Relaxed crystal structures

Ag24(NO4)(AsO4)7 (I23), relaxed in HSE06:
{"group": "I23", "cell": {"a": 12.303}, "sites": [["N", "2a", 0, 0, 0], ["As", "6b", 0, 0.5, 0.5], ["As", "8c", 0.2448, 0.2448, 0.2448], ["O", "8c", 0.0645, 0.0645, 0.0645], ["O", "24f", 0.5798, 0.0793, 0.0797], ["O", "8c", 0.3243, 0.3243, 0.3243], ["O", "24f", 0.1639, 0.1664, 0.3239], ["Ag", "24f", 0.1211, 0.2408, -0.0035], ["Ag", "24f", 0.3764, 0.2511, -0.002]]}

Ag23Hg(AsO4)7(SO4) (C2), relaxed in r2SCAN:
{"group": "C2", "cell": {"a": 12.494, "b": 12.261, "c": 13.729, "beta": 116.93}, "sites": [["S", "2a", 0, 0.0055, 0], ["Hg", "2b", 0, 0.1044, 0.5], ["As", "2a", 0, 0.4997, 0], ["As", "4c", 0.2648, -0.0018, 0.4931], ["As", "4c", 0.3793, 0.2507, 0.2466], ["As", "4c", 0.367, 0.7527, 0.2381], ["Ag", "2b", 0, 0.3324, 0.5], ["Ag", "2b", 0, 0.64, 0.5], ["Ag", "2b", 0, 0.8781, 0.5], ["Ag", "4c", 0.2517, 0.1019, 0.0037], ["Ag", "4c", 0.2442, 0.3589, 0.0077], ["Ag", "4c", 0.2783, -0.0013, 0.2478], ["Ag", "4c", 0.2578, 0.4978, 0.2575], ["Ag", "4c", 0.5193, 0.0002, 0.2495], ["Ag", "4c", 0.4894, 0.5066, 0.2553], ["Ag", "4c", 0.078, 0.25, 0.1567], ["Ag", "4c", 0.0691, 0.7516, 0.1234], ["Ag", "4c", 0.203, 0.2542, 0.3991], ["Ag", "4c", 0.1806, 0.7514, 0.365], ["O", "4c", 0.1057, 0.0765, 0.0656], ["O", "4c", 0.973, 0.9358, 0.0748], ["O", "4c", 0.1215, 0.579, 0.0755], ["O", "4c", 0.9684, 0.4202, 0.0852], ["O", "4c", 0.3804, 0.0766, 0.5828], ["O", "4c", 0.1559, 0.0824, 0.4052], ["O", "4c", 0.3054, 0.9142, 0.4178], ["O", "4c", 0.2158, 0.9199, 0.5687], ["O", "4c", 0.4947, 0.3338, 0.3281], ["O", "4c", 0.2548, 0.3297, 0.173], ["O", "4c", 0.4166, 0.182, 0.1594], ["O", "4c", 0.3434, 0.1649, 0.3239], ["O", "4c", 0.4852, 0.8277, 0.3247], ["O", "4c", 0.2537, 0.838, 0.1527], ["O", "4c", 0.413, 0.6713, 0.1632], ["O", "4c", 0.3075, 0.6754, 0.3038]]}

Ag23Hg(AsO4)7(SO4) (C2), relaxed in HSE06:
{"group": "C2", "cell": {"a": 12.66, "b": 12.276, "c": 13.912, "beta": 116.75}, "sites": [["S", "2a", 0, 0.0052, 0], ["Hg", "2b", 0, 0.1097, 0.5], ["As", "2a", 0, 0.5015, 0], ["As", "4c", 0.2642, -0.0033, 0.4955], ["As", "4c", 0.3779, 0.2513, 0.2474], ["As", "4c", 0.3649, 0.7536, 0.2365], ["Ag", "2b", 0, 0.3414, 0.5], ["Ag", "2b", 0, 0.6277, 0.5], ["Ag", "2b", 0, 0.8805, 0.5], ["Ag", "4c", 0.2534, 0.1165, 0.0032], ["Ag", "4c", 0.2429, 0.3647, 0.0072], ["Ag", "4c", 0.2724, -0.0023, 0.2529], ["Ag", "4c", 0.2574, 0.4993, 0.2561], ["Ag", "4c", 0.5139, -0.0004, 0.2498], ["Ag", "4c", 0.4944, 0.5076, 0.2571], ["Ag", "4c", 0.07, 0.251, 0.1429], ["Ag", "4c", 0.0698, 0.7513, 0.1254], ["Ag", "4c", 0.1969, 0.2533, 0.3932], ["Ag", "4c", 0.1808, 0.7503, 0.3684], ["O", "4c", 0.1036, 0.0756, 0.0644], ["O", "4c", 0.9732, 0.9358, 0.0733], ["O", "4c", 0.1187, 0.5801, 0.0745], ["O", "4c", 0.9686, 0.422, 0.0835], ["O", "4c", 0.3785, 0.0755, 0.581], ["O", "4c", 0.1575, 0.0791, 0.4077], ["O", "4c", 0.3046, 0.9115, 0.4225], ["O", "4c", 0.2177, 0.9199, 0.5712], ["O", "4c", 0.4921, 0.3327, 0.3276], ["O", "4c", 0.2576, 0.3308, 0.1729], ["O", "4c", 0.4159, 0.1808, 0.1632], ["O", "4c", 0.341, 0.1668, 0.3229], ["O", "4c", 0.4824, 0.8267, 0.3216], ["O", "4c", 0.2563, 0.8402, 0.1529], ["O", "4c", 0.4093, 0.6709, 0.1632], ["O", "4c", 0.3039, 0.6781, 0.2998]]}

Ag23Hg(AsO4)7(SO4) (P1), relaxed in HSE06:
{"group": "P1", "cell": {"a": 8.884, "b": 8.632, "c": 13.739, "alpha": 107.83, "beta": 105.98, "gamma": 89.91}, "sites": [["S", "1a", -0.0569, 0.009, -0.0051], ["Hg", "1a", 0.357, 0.1233, 0.0358], ["As", "1a", 0.4924, 0.5099, 0.0008], ["As", "1a", 0.26, 0.2493, 0.4981], ["As", "1a", 0.7561, 0.7505, 0.5015], ["As", "1a", 0.6642, 0.1369, 0.2629], ["As", "1a", 0.8777, 0.3786, 0.762], ["As", "1a", 0.1406, 0.6268, 0.2495], ["As", "1a", 0.3568, 0.8669, 0.7374], ["Ag", "1a", 0.1149, 0.8837, 0.5], ["Ag", "1a", 0.3698, 0.6363, 0.4918], ["Ag", "1a", 0.6191, 0.3915, 0.506], ["Ag", "1a", 0.8717, 0.1438, 0.5123], ["Ag", "1a", 0.8768, 0.6292, 0.0116], ["Ag", "1a", 0.5715, 0.8842, -0.0081], ["Ag", "1a", 0.1391, 0.3867, 0.0056], ["Ag", "1a", 0.2747, 0.2298, 0.2396], ["Ag", "1a", 0.7104, 0.7298, 0.7458], ["Ag", "1a", 0.7451, 0.7312, 0.2486], ["Ag", "1a", 0.2403, 0.2449, 0.758], ["Ag", "1a", 0.5007, 0.4902, 0.2497], ["Ag", "1a", 0.4781, 0.472, 0.7442], ["Ag", "1a", 0.0033, -0.0152, 0.2624], ["Ag", "1a", -0.0077, -0.0111, 0.7512], ["Ag", "1a", 0.3122, 0.8531, 0.1048], ["Ag", "1a", 0.174, 0.6704, 0.851], ["Ag", "1a", 0.8409, 0.3445, 0.138], ["Ag", "1a", 0.6417, 0.1783, 0.8521], ["Ag", "1a", 0.4469, 0.9252, 0.3534], ["Ag", "1a", 0.051, 0.5513, 0.609], ["Ag", "1a", 0.9535, 0.4371, 0.373], ["Ag", "1a", 0.5515, 0.0558, 0.6043], ["O", "1a", 0.0526, 0.0322, 0.1017], ["O", "1a", 0.9176, 0.8327, 0.9323], ["O", "1a", 1.0074, 0.099, 0.9371], ["O", "1a", 0.792, 0.0722, 0.0071], ["O", "1a", 0.6826, 0.5461, 0.078], ["O", "1a", 0.4397, 0.3083, 0.9366], ["O", "1a", 0.4692, 0.6089, 0.9087], ["O", "1a", 0.3746, 0.5841, 0.0794], ["O", "1a", 0.4514, 0.2903, 0.5789], ["O", "1a", 0.2312, 0.0485, 0.4276], ["O", "1a", 0.2313, 0.3596, 0.4132], ["O", "1a", 0.1421, 0.2984, 0.5791], ["O", "1a", 0.9452, 0.7847, 0.5808], ["O", "1a", 0.7194, 0.5497, 0.4302], ["O", "1a", 0.731, 0.864, 0.4184], ["O", "1a", 0.6323, 0.8037, 0.5782], ["O", "1a", 0.8513, 0.1685, 0.347], ["O", "1a", 0.6401, 0.9455, 0.1774], ["O", "1a", 0.6435, 0.2806, 0.2008], ["O", "1a", 0.5308, 0.1605, 0.3332], ["O", "1a", 0.3342, 0.6644, 0.3214], ["O", "1a", 0.1043, 0.4265, 0.1741], ["O", "1a", 0.0974, 0.7462, 0.1702], ["O", "1a", 0.0268, 0.6657, 0.3332], ["O", "1a", 0.0713, 0.4249, 0.8358], ["O", "1a", 0.8523, 0.1828, 0.6807], ["O", "1a", 0.8324, 0.5052, 0.6876], ["O", "1a", 0.7674, 0.4034, 0.8469], ["O", "1a", 0.5473, 0.9098, 0.8135], ["O", "1a", 0.3303, 0.6724, 0.6549], ["O", "1a", 0.3159, 1.0007, 0.6678], ["O", "1a", 0.2383, 0.8909, 0.8179]]}

Ag23Hg(AsO4)7(SO4) (P1), no spin, relaxed in HSE06:
{"group": "P1", "cell": {"a": 8.819, "b": 8.784, "c": 13.891, "alpha": 107.57, "beta": 108.24, "gamma": 91.51}, "sites": [["S", "1a", 0.0145, -0.0008, 0.0003], ["Hg", "1a", 0.4615, 0.4835, 0.2172], ["As", "1a", 0.5075, 0.5047, -0.0233], ["As", "1a", 0.2397, 0.246, 0.4917], ["As", "1a", 0.754, 0.7526, 0.5086], ["As", "1a", 0.6284, 0.1044, 0.2406], ["As", "1a", 0.887, 0.3718, 0.7553], ["As", "1a", 0.1091, 0.6372, 0.2551], ["As", "1a", 0.3795, 0.875, 0.751], ["Ag", "1a", 0.1018, 0.8924, 0.5002], ["Ag", "1a", 0.3435, 0.6524, 0.5022], ["Ag", "1a", 0.5953, 0.3949, 0.4904], ["Ag", "1a", 0.8535, 0.1404, 0.4994], ["Ag", "1a", 0.8859, 0.6197, 0.003], ["Ag", "1a", 0.6236, 0.8785, -0.0011], ["Ag", "1a", 0.1508, 0.3884, 0.0134], ["Ag", "1a", 0.259, 0.2625, 0.2489], ["Ag", "1a", 0.7295, 0.7256, 0.751], ["Ag", "1a", 0.7133, 0.722, 0.2494], ["Ag", "1a", 0.2361, 0.2287, 0.7444], ["Ag", "1a", 0.3826, 0.1328, -0.0026], ["Ag", "1a", 0.4896, 0.4564, 0.7286], ["Ag", "1a", -0.0181, -0.0165, 0.2503], ["Ag", "1a", -0.0065, -0.0112, 0.7544], ["Ag", "1a", 0.3259, 0.8066, 0.1468], ["Ag", "1a", 0.2082, 0.6754, 0.8735], ["Ag", "1a", 0.821, 0.3356, 0.1453], ["Ag", "1a", 0.6848, 0.1768, 0.8664], ["Ag", "1a", 0.4437, 0.9414, 0.3825], ["Ag", "1a", 0.0626, 0.565, 0.6321], ["Ag", "1a", 0.9408, 0.4433, 0.39], ["Ag", "1a", 0.5649, 0.0615, 0.627], ["O", "1a", 0.1846, 0.0362, 0.073], ["O", "1a", 0.9805, 0.828, 0.9318], ["O", "1a", 0.9895, 0.1036, 0.9307], ["O", "1a", 0.9055, 0.0333, 0.0637], ["O", "1a", 0.6881, 0.5509, 0.0758], ["O", "1a", 0.467, 0.3029, 0.9152], ["O", "1a", 0.5161, 0.6033, 0.8901], ["O", "1a", 0.353, 0.5709, 0.0186], ["O", "1a", 0.4416, 0.2943, 0.5644], ["O", "1a", 0.2107, 0.0463, 0.424], ["O", "1a", 0.1907, 0.3521, 0.4055], ["O", "1a", 0.1316, 0.2911, 0.575], ["O", "1a", 0.9518, 0.8063, 0.5876], ["O", "1a", 0.7304, 0.5528, 0.4394], ["O", "1a", 0.7086, 0.8613, 0.4236], ["O", "1a", 0.6356, 0.79, 0.5854], ["O", "1a", 0.8217, 0.1429, 0.3258], ["O", "1a", 0.5833, 0.9077, 0.1621], ["O", "1a", 0.6095, 0.2101, 0.1548], ["O", "1a", 0.5024, 0.1473, 0.3121], ["O", "1a", 0.2994, 0.6824, 0.3427], ["O", "1a", 0.0708, 0.4424, 0.1716], ["O", "1a", 0.0858, 0.7564, 0.1757], ["O", "1a", -0.0202, 0.6685, 0.324], ["O", "1a", 0.0872, 0.4005, 0.8238], ["O", "1a", 0.8308, 0.1805, 0.6682], ["O", "1a", 0.8453, 0.505, 0.6872], ["O", "1a", 0.7888, 0.4004, 0.8448], ["O", "1a", 0.5793, 0.9107, 0.8262], ["O", "1a", 0.3295, 0.6831, 0.666], ["O", "1a", 0.3449, 1.0028, 0.6785], ["O", "1a", 0.269, 0.9065, 0.8338]]}

Ag24(CO4)(AsO4)6(SO4) (R3), relaxed in HSE06:
{"group": "R3", "cell": {"a": 17.365, "c": 10.696}, "sites": [["C", "3a", 0, 0, -0.003], ["S", "3a", 0, 0, 0.497], ["As", "9b", 0.6707, 0.8347, 0.3395], ["As", "9b", 0.3396, 0.1706, 0.1732], ["O", "3a", 0, 0, 0.1303], ["O", "9b", 0.9125, 0.9617, 0.9549], ["O", "3a", 0, 0, 0.637], ["O", "9b", 0.9071, 0.9516, 0.4527], ["O", "9b", 0.6656, 0.8361, 0.4988], ["O", "9b", 0.5654, 0.7861, 0.2822], ["O", "9b", 0.7188, 0.775, 0.2956], ["O", "9b", 0.7325, 0.9405, 0.2883], ["O", "9b", 0.3453, 0.1729, 0.3322], ["O", "9b", 0.2325, 0.1121, 0.1277], ["O", "9b", 0.3961, 0.122, 0.1169], ["O", "9b", 0.3857, 0.2767, 0.1217], ["Ag", "9b", 1.0145, 0.8892, 0.2187], ["Ag", "9b", 0.851, 0.0472, 0.9174], ["Ag", "9b", 0.1704, 0.9702, 0.0642], ["Ag", "9b", 0.0063, 0.1191, 0.7621], ["Ag", "9b", 0.8317, 0.786, 0.4238], ["Ag", "9b", 0.3467, 0.298, 0.4086], ["Ag", "9b", 0.6704, 0.7114, 0.5834], ["Ag", "9b", 0.1836, 0.2176, 0.5756]]}

Ag23Hg(CO4)(AsO4)7 (P1), relaxed in r2SCAN:
{"group": "P1", "cell": {"a": 8.619, "b": 8.591, "c": 13.72, "alpha": 108.27, "beta": 108.13, "gamma": 90.86}, "sites": [["C", "1a", 0.0024, 0.0028, -0.0047], ["Hg", "1a", 0.3173, 0.1636, -0.0002], ["As", "1a", 0.4962, 0.5011, 0.0029], ["As", "1a", 0.2493, 0.2436, 0.4956], ["As", "1a", 0.7527, 0.7523, 0.5046], ["As", "1a", 0.6283, 0.1312, 0.2461], ["As", "1a", 0.8734, 0.3726, 0.7503], ["As", "1a", 0.1223, 0.6254, 0.251], ["As", "1a", 0.3758, 0.8789, 0.7518], ["Ag", "1a", 0.1004, 0.8931, 0.4994], ["Ag", "1a", 0.3451, 0.6467, 0.5001], ["Ag", "1a", 0.6047, 0.3974, 0.501], ["Ag", "1a", 0.8502, 0.147, 0.4936], ["Ag", "1a", 0.85, 0.6759, -0.0005], ["Ag", "1a", 0.6257, 0.9188, 0.003], ["Ag", "1a", 0.0757, 0.4101, -0.0007], ["Ag", "1a", 0.2174, 0.214, 0.2365], ["Ag", "1a", 0.7371, 0.7311, 0.7645], ["Ag", "1a", 0.73, 0.7344, 0.2442], ["Ag", "1a", 0.2172, 0.2261, 0.7438], ["Ag", "1a", 0.4834, 0.4849, 0.2589], ["Ag", "1a", 0.473, 0.4728, 0.7483], ["Ag", "1a", -0.0289, -0.0234, 0.2344], ["Ag", "1a", -0.0308, -0.0284, 0.7587], ["Ag", "1a", 0.3107, 0.8325, 0.1335], ["Ag", "1a", 0.1864, 0.7036, 0.899], ["Ag", "1a", 0.807, 0.2872, 0.0947], ["Ag", "1a", 0.7023, 0.1714, 0.8622], ["Ag", "1a", 0.4432, 0.9394, 0.375], ["Ag", "1a", 0.074, 0.5745, 0.6443], ["Ag", "1a", 0.9605, 0.4493, 0.4013], ["Ag", "1a", 0.5601, 0.0563, 0.6173], ["O", "1a", 0.1848, 0.042, 0.0627], ["O", "1a", 0.9749, 0.834, 0.939], ["O", "1a", 0.9756, 0.0944, 0.9266], ["O", "1a", 0.9189, 0.0462, 0.0675], ["O", "1a", 0.7042, 0.5387, 0.0675], ["O", "1a", 0.4498, 0.2892, 0.9352], ["O", "1a", 0.4415, 0.6007, 0.9108], ["O", "1a", 0.3932, 0.5557, 0.092], ["O", "1a", 0.4513, 0.2937, 0.5781], ["O", "1a", 0.2144, 0.0389, 0.4225], ["O", "1a", 0.2121, 0.3528, 0.4082], ["O", "1a", 0.1296, 0.2926, 0.5753], ["O", "1a", 0.9528, 0.8093, 0.5886], ["O", "1a", 0.7275, 0.5472, 0.4305], ["O", "1a", 0.7103, 0.8605, 0.4166], ["O", "1a", 0.6296, 0.787, 0.5819], ["O", "1a", 0.8306, 0.156, 0.3237], ["O", "1a", 0.5808, 0.9321, 0.1575], ["O", "1a", 0.5975, 0.2637, 0.1744], ["O", "1a", 0.508, 0.1643, 0.3255], ["O", "1a", 0.323, 0.6622, 0.3349], ["O", "1a", 0.088, 0.4272, 0.1654], ["O", "1a", 0.0931, 0.7532, 0.1757], ["O", "1a", -0.0055, 0.6581, 0.325], ["O", "1a", 0.0736, 0.4039, 0.8343], ["O", "1a", 0.8345, 0.1771, 0.6611], ["O", "1a", 0.8454, 0.5103, 0.6822], ["O", "1a", 0.7508, 0.4047, 0.8287], ["O", "1a", 0.5794, 0.9151, 0.8314], ["O", "1a", 0.3369, 0.6787, 0.6675], ["O", "1a", 0.3418, 1.0076, 0.6774], ["O", "1a", 0.259, 0.911, 0.8324]]}

Ag23Au(BO4)(AsO4)7 (P1), relaxed in r2SCAN:
{"group": "P1", "cell": {"a": 8.571, "b": 8.517, "c": 13.698, "alpha": 108.28, "beta": 107.24, "gamma": 89.06}, "sites": [["B", "1a", -0.0109, -0.0002, 0.0075], ["Au", "1a", 0.3088, 0.1537, 0.006], ["As", "1a", 0.5054, 0.4881, 0.0074], ["As", "1a", 0.2555, 0.2467, 0.4957], ["As", "1a", 0.7662, 0.7515, 0.5091], ["As", "1a", 0.6637, 0.1307, 0.2524], ["As", "1a", 0.8734, 0.3723, 0.754], ["As", "1a", 0.1223, 0.6222, 0.2476], ["As", "1a", 0.3638, 0.861, 0.739], ["Ag", "1a", 0.1113, 0.8935, 0.4974], ["Ag", "1a", 0.3652, 0.6525, 0.4927], ["Ag", "1a", 0.6137, 0.3932, 0.5038], ["Ag", "1a", 0.8614, 0.1432, 0.507], ["Ag", "1a", 0.839, 0.6668, -0.0006], ["Ag", "1a", 0.5739, 0.9079, -0.0062], ["Ag", "1a", 0.0919, 0.4106, 0.0042], ["Ag", "1a", 0.2796, 0.2492, 0.2339], ["Ag", "1a", 0.7932, 0.7911, 0.7682], ["Ag", "1a", 0.7575, 0.7556, 0.2454], ["Ag", "1a", 0.2486, 0.2448, 0.7554], ["Ag", "1a", 0.525, 0.5084, 0.2616], ["Ag", "1a", 0.484, 0.4783, 0.7467], ["Ag", "1a", 0.0507, 0.0122, 0.2469], ["Ag", "1a", 0.0201, 0.0518, 0.8068], ["Ag", "1a", 0.3047, 0.8171, 0.0998], ["Ag", "1a", 0.1624, 0.6874, 0.8737], ["Ag", "1a", 0.8071, 0.2509, 0.077], ["Ag", "1a", 0.6527, 0.1592, 0.8364], ["Ag", "1a", 0.4374, 0.927, 0.3422], ["Ag", "1a", 0.0665, 0.5598, 0.6275], ["Ag", "1a", 0.9559, 0.4383, 0.3884], ["Ag", "1a", 0.5584, 0.0406, 0.5981], ["O", "1a", 0.1735, 0.0238, 0.0573], ["O", "1a", 0.9405, 0.8296, 0.9349], ["O", "1a", 0.9283, 0.124, 0.9543], ["O", "1a", 0.9131, 0.0374, 0.0958], ["O", "1a", 0.7144, 0.495, 0.0603], ["O", "1a", 0.4391, 0.2803, 0.9454], ["O", "1a", 0.4545, 0.5881, 0.9152], ["O", "1a", 0.4193, 0.5774, 0.1059], ["O", "1a", 0.457, 0.2768, 0.5735], ["O", "1a", 0.2153, 0.0429, 0.4159], ["O", "1a", 0.2226, 0.3651, 0.4143], ["O", "1a", 0.1401, 0.2893, 0.5807], ["O", "1a", 0.9675, 0.7888, 0.5794], ["O", "1a", 0.7228, 0.5474, 0.4299], ["O", "1a", 0.7092, 0.8692, 0.4273], ["O", "1a", 0.6563, 0.7899, 0.5988], ["O", "1a", 0.8541, 0.1411, 0.3396], ["O", "1a", 0.6131, 0.9332, 0.1641], ["O", "1a", 0.6613, 0.2759, 0.1907], ["O", "1a", 0.5232, 0.1692, 0.3214], ["O", "1a", 0.3221, 0.6716, 0.3285], ["O", "1a", 0.0955, 0.4186, 0.1722], ["O", "1a", 0.0817, 0.7368, 0.1631], ["O", "1a", -0.0047, 0.6631, 0.3252], ["O", "1a", 0.0731, 0.4156, 0.8374], ["O", "1a", 0.8568, 0.169, 0.6773], ["O", "1a", 0.8325, 0.4988, 0.6782], ["O", "1a", 0.7487, 0.3996, 0.8327], ["O", "1a", 0.5554, 0.9094, 0.8313], ["O", "1a", 0.3538, 0.6635, 0.6554], ["O", "1a", 0.3359, 0.9986, 0.67], ["O", "1a", 0.2217, 0.8736, 0.8032]]}

Ag24(AsO4)7(PO4) (R3), relaxed in HSE06:
{"group": "R3", "cell": {"a": 17.451, "c": 10.735}, "sites": [["P", "3a", 0, 0, -0.0014], ["As", "3a", 0, 0, 0.4939], ["As", "9b", 0.6666, 0.8332, 0.3311], ["As", "9b", 0.3358, 0.1682, 0.1658], ["O", "3a", 0, 0, 0.144], ["O", "9b", 0.9035, 0.9574, 0.9519], ["O", "3a", 0, 0, 0.6532], ["O", "9b", 0.8943, 0.9428, 0.4431], ["O", "9b", 0.6657, 0.833, 0.4902], ["O", "9b", 0.561, 0.7854, 0.2794], ["O", "9b", 0.7145, 0.7752, 0.2809], ["O", "9b", 0.725, 0.939, 0.2805], ["O", "9b", 0.3365, 0.1681, 0.3247], ["O", "9b", 0.23, 0.1102, 0.1154], ["O", "9b", 0.394, 0.1208, 0.1144], ["O", "9b", 0.3834, 0.2739, 0.1152], ["Ag", "9b", 0.0084, 0.8815, 0.2346], ["Ag", "9b", 0.846, 0.0476, 0.906], ["Ag", "9b", 0.1752, 0.964, 0.0695], ["Ag", "9b", 0.0112, 0.1272, 0.7387], ["Ag", "9b", 0.8415, 0.7939, 0.4054], ["Ag", "9b", 0.343, 0.2961, 0.4049], ["Ag", "9b", 0.6766, 0.7146, 0.5716], ["Ag", "9b", 0.1767, 0.2145, 0.5695]]}

Ag24(AsO4)7(PO4) (P-4), relaxed in HSE06:
{"group": "P-4", "cell": {"a": 10.029, "c": 9.87}, "sites": [["P", "1a", 0, 0, 0], ["As", "1c", 0.5, 0.5, 0], ["As", "2g", 0, 0.5, -0.0049], ["As", "4h", 0.2522, 0.2453, 0.5029], ["Ag", "1b", 0, 0, 0.5], ["Ag", "1d", 0.5, 0.5, 0.5], ["Ag", "2g", 0, 0.5, 0.5441], ["Ag", "4h", 0.2462, 0.2485, 0.0109], ["Ag", "4h", 0.0189, 0.2572, 0.2433], ["Ag", "4h", 0.2368, -0.0065, 0.2484], ["Ag", "4h", 0.5105, 0.2572, 0.254], ["Ag", "4h", 0.2358, 0.4847, 0.2473], ["O", "4h", 0.0887, 0.0891, 0.0903], ["O", "4h", 0.5965, 0.598, 0.0993], ["O", "4h", 0.097, 0.5982, 0.0944], ["O", "4h", 0.0975, 0.4019, 0.8973], ["O", "4h", 0.3566, 0.3371, 0.5998], ["O", "4h", 0.1615, 0.1427, 0.6028], ["O", "4h", 0.3418, 0.1544, 0.3905], ["O", "4h", 0.1484, 0.3479, 0.4166]]}
